Relaxed structures: P63mc ZnO(10-10) on P2/c ScTaO4(010)

3 cells of ZnO(10-10) on 2 of ScTaO4(010), with [0001] along [001]; the film is strained by +0.0% and −2.7% in the plane and +1.6% along its normal. The learned potential PET-MAD placed the film on the substrate, for up to three pairs of terminations. DFT then relaxed up to 6 Å on each side of the interface, with the rest of the substrate held and the rest of the film rigid, and the same atoms of each slab alone.

The interface (112 O, 16 Sc, 16 Ta and 48 Zn atoms), relaxed in r2SCAN+rVV10:
192
Lattice="0.1299 5.1068 0 -9.6067 0 0 0 0 57.6" pbc="T T F"
O -6.046 0.28 6.865
O -1.242 0.28 6.865
O -8.315 2.287 6.864
O -3.511 2.287 6.864
Sc -4.713 3.837 7.474
Sc 0.09 3.837 7.474
Ta -7.182 1.281 7.952
Ta -2.379 1.281 7.952
O -6.064 2.829 8.485
O -1.26 2.829 8.485
O -8.166 4.843 8.489
O -3.363 4.843 8.489
O -6.137 0.292 9.638
O -1.334 0.292 9.638
O -8.217 2.269 9.636
O -3.414 2.269 9.636
Ta -7.108 3.831 10.097
Ta -2.304 3.831 10.097
Sc -4.771 1.276 10.856
Sc 0.033 1.276 10.856
O -5.864 3.024 11.253
O -1.061 3.024 11.253
O -8.354 4.637 11.254
O -3.55 4.637 11.254
O -5.926 0.482 12.53
O -1.123 0.482 12.53
O -8.419 2.072 12.53
O -3.616 2.072 12.53
Sc -4.706 3.83 12.886
Sc 0.097 3.83 12.886
Ta -7.173 1.277 13.71
Ta -2.369 1.277 13.71
O -6.084 2.881 14.119
O -1.281 2.881 14.119
O -8.131 4.779 14.119
O -3.328 4.779 14.119
O -6.149 0.328 15.316
O -1.346 0.328 15.316
O -8.196 2.226 15.316
O -3.393 2.226 15.316
Ta -7.108 3.83 15.725
Ta -2.304 3.83 15.725
Sc -4.771 1.277 16.549
Sc 0.033 1.277 16.549
O -5.861 3.035 16.905
O -1.058 3.035 16.905
O -8.354 4.625 16.905
O -3.551 4.625 16.905
O -5.926 0.482 18.206
O -1.123 0.482 18.206
O -8.419 2.072 18.206
O -3.616 2.072 18.206
Sc -4.706 3.83 18.561
Sc 0.097 3.83 18.561
Ta -7.173 1.277 19.386
Ta -2.369 1.277 19.386
O -6.084 2.881 19.794
O -1.281 2.881 19.794
O -8.131 4.779 19.794
O -3.328 4.779 19.794
O -6.149 0.328 20.991
O -1.346 0.328 20.991
O -8.196 2.226 20.991
O -3.393 2.226 20.991
Ta -7.108 3.83 21.4
Ta -2.304 3.83 21.4
Sc -4.771 1.277 22.224
Sc 0.033 1.277 22.224
O -5.861 3.035 22.58
O -1.058 3.035 22.58
O -8.354 4.625 22.58
O -3.551 4.625 22.58
O -5.918 0.494 23.895
O -1.133 0.467 23.88
O -8.415 2.081 23.891
O -3.63 2.058 23.884
Sc -9.506 3.834 24.238
Sc -4.708 3.829 24.206
Ta -2.394 1.244 25.062
Ta -7.147 1.316 25.073
O -1.295 2.841 25.416
O -6.106 2.95 25.421
O -3.331 4.726 25.436
O -8.13 4.831 25.465
O -1.359 0.303 26.671
O -6.116 0.421 26.738
O -3.424 2.14 26.716
O -8.165 2.241 26.699
Ta -2.336 3.768 27.013
Ta -7.061 3.899 27.04
Sc -9.54 1.234 27.779
O -1.066 2.991 28.145
Sc -4.731 1.243 28.166
O -5.8 3.124 28.176
O -8.355 4.578 28.233
O -3.477 4.542 28.289
O -9.442 1.467 29.836
O -3.273 1.586 29.835
Zn -9.424 3.513 29.766
O -6.115 1.208 29.858
Zn -3.053 3.515 29.987
Zn -6.183 3.214 30.116
Zn -7.832 0.764 30.727
Zn -1.561 0.996 30.698
O -1.395 4.119 30.813
O -7.816 3.9 30.868
O -4.636 3.961 31.034
Zn -4.634 0.805 31.064
O -7.873 1.387 32.642
O -1.469 1.48 32.632
Zn -7.84 3.359 32.737
Zn -1.379 3.455 32.667
O -4.667 1.428 32.869
Zn -4.596 3.385 32.884
Zn -9.484 0.869 33.65
Zn -6.332 0.828 33.709
Zn -2.991 0.859 33.705
O -9.417 4.001 33.702
O -6.254 3.971 33.719
O -2.95 4.002 33.715
O -9.473 1.43 35.564
O -6.271 1.43 35.564
O -3.069 1.43 35.564
Zn -9.41 3.397 35.572
Zn -6.208 3.397 35.572
Zn -3.005 3.397 35.572
Zn -7.874 0.844 36.536
Zn -4.672 0.844 36.536
Zn -1.47 0.844 36.536
O -7.807 3.983 36.543
O -4.605 3.983 36.543
O -1.402 3.983 36.543
O -7.872 1.43 38.407
O -4.67 1.43 38.407
O -1.468 1.43 38.407
Zn -7.809 3.397 38.415
Zn -4.606 3.397 38.415
Zn -1.404 3.397 38.415
Zn -9.475 0.844 39.379
Zn -6.273 0.844 39.379
Zn -3.071 0.844 39.379
O -9.408 3.983 39.386
O -6.206 3.983 39.386
O -3.004 3.983 39.386
O -9.473 1.43 41.251
O -6.271 1.43 41.251
O -3.069 1.43 41.251
Zn -9.41 3.397 41.258
Zn -6.208 3.397 41.258
Zn -3.005 3.397 41.258
Zn -7.874 0.844 42.222
Zn -4.672 0.844 42.222
Zn -1.47 0.844 42.222
O -7.807 3.983 42.229
O -4.605 3.983 42.229
O -1.402 3.983 42.229
O -7.872 1.43 44.094
O -4.67 1.43 44.094
O -1.468 1.43 44.094
Zn -7.809 3.397 44.101
Zn -4.606 3.397 44.101
Zn -1.404 3.397 44.101
Zn -9.475 0.844 45.065
Zn -6.273 0.844 45.065
Zn -3.071 0.844 45.065
O -9.408 3.983 45.073
O -6.206 3.983 45.073
O -3.004 3.983 45.073
O -9.476 1.446 46.922
O -6.274 1.446 46.922
O -3.072 1.446 46.922
Zn -9.409 3.419 46.962
Zn -6.207 3.419 46.962
Zn -3.005 3.419 46.962
Zn -7.875 0.835 47.843
Zn -4.673 0.835 47.843
Zn -1.47 0.835 47.843
O -7.809 3.986 47.926
O -4.606 3.986 47.926
O -1.404 3.986 47.926
O -7.884 1.447 49.741
O -4.682 1.447 49.741
O -1.479 1.447 49.741
Zn -7.805 3.399 49.88
Zn -4.603 3.399 49.88
Zn -1.401 3.399 49.88
Zn -9.481 0.662 50.408
Zn -6.279 0.662 50.408
Zn -3.077 0.662 50.408
O -9.41 3.962 50.743
O -6.207 3.962 50.743
O -3.005 3.962 50.743

The strained slab of P63mc ZnO(10-10) alone (48 O and 48 Zn atoms), relaxed in r2SCAN+rVV10:
96
Lattice="0.1299 5.1068 0 -9.6067 0 0 0 0 34.56" pbc="T T F"
O -9.473 1.415 6.856
O -6.27 1.416 6.856
O -3.068 1.415 6.856
Zn -9.414 3.222 7.191
Zn -6.212 3.222 7.191
Zn -3.01 3.222 7.191
Zn -7.868 0.852 7.718
Zn -4.666 0.852 7.718
Zn -1.464 0.852 7.718
O -7.816 4.006 7.858
O -4.614 4.005 7.858
O -1.412 4.006 7.858
O -7.872 1.438 9.672
O -4.67 1.438 9.671
O -1.467 1.438 9.672
Zn -7.809 3.393 9.756
Zn -4.607 3.393 9.756
Zn -1.405 3.393 9.756
Zn -9.472 0.871 10.637
Zn -6.27 0.871 10.637
Zn -3.068 0.871 10.637
O -9.411 4.005 10.677
O -6.209 4.004 10.676
O -3.006 4.004 10.676
O -9.472 1.436 12.526
O -6.27 1.436 12.526
O -3.067 1.436 12.526
Zn -9.408 3.403 12.533
Zn -6.206 3.403 12.533
Zn -3.004 3.403 12.533
Zn -7.873 0.849 13.497
Zn -4.671 0.849 13.497
Zn -1.468 0.849 13.497
O -7.805 3.988 13.505
O -4.603 3.988 13.505
O -1.401 3.988 13.505
O -7.871 1.436 15.369
O -4.669 1.436 15.369
O -1.466 1.436 15.369
Zn -7.807 3.403 15.377
Zn -4.605 3.403 15.377
Zn -1.403 3.403 15.377
Zn -9.474 0.849 16.341
Zn -6.272 0.849 16.341
Zn -3.07 0.849 16.341
O -9.407 3.988 16.348
O -6.204 3.988 16.348
O -3.002 3.988 16.348
O -9.472 1.436 18.212
O -6.27 1.436 18.212
O -3.067 1.436 18.212
Zn -9.408 3.403 18.22
Zn -6.206 3.403 18.22
Zn -3.004 3.403 18.22
Zn -7.873 0.849 19.184
Zn -4.671 0.849 19.184
Zn -1.468 0.849 19.184
O -7.805 3.988 19.191
O -4.603 3.988 19.191
O -1.401 3.988 19.191
O -7.871 1.436 21.056
O -4.669 1.436 21.056
O -1.466 1.436 21.056
Zn -7.807 3.403 21.063
Zn -4.605 3.403 21.063
Zn -1.403 3.403 21.063
Zn -9.474 0.849 22.027
Zn -6.272 0.849 22.027
Zn -3.07 0.849 22.027
O -9.407 3.988 22.035
O -6.204 3.988 22.035
O -3.002 3.988 22.035
O -9.475 1.451 23.884
O -6.273 1.451 23.884
O -3.07 1.451 23.884
Zn -9.408 3.424 23.924
Zn -6.205 3.424 23.924
Zn -3.003 3.424 23.924
Zn -7.874 0.84 24.805
Zn -4.671 0.84 24.805
Zn -1.469 0.84 24.805
O -7.807 3.992 24.887
O -4.605 3.992 24.887
O -1.403 3.992 24.887
O -7.882 1.452 26.703
O -4.68 1.452 26.703
O -1.478 1.452 26.703
Zn -7.804 3.405 26.842
Zn -4.602 3.405 26.842
Zn -1.399 3.405 26.842
Zn -9.48 0.668 27.37
Zn -6.278 0.668 27.37
Zn -3.076 0.668 27.37
O -9.408 3.968 27.704
O -6.206 3.968 27.704
O -3.004 3.968 27.704
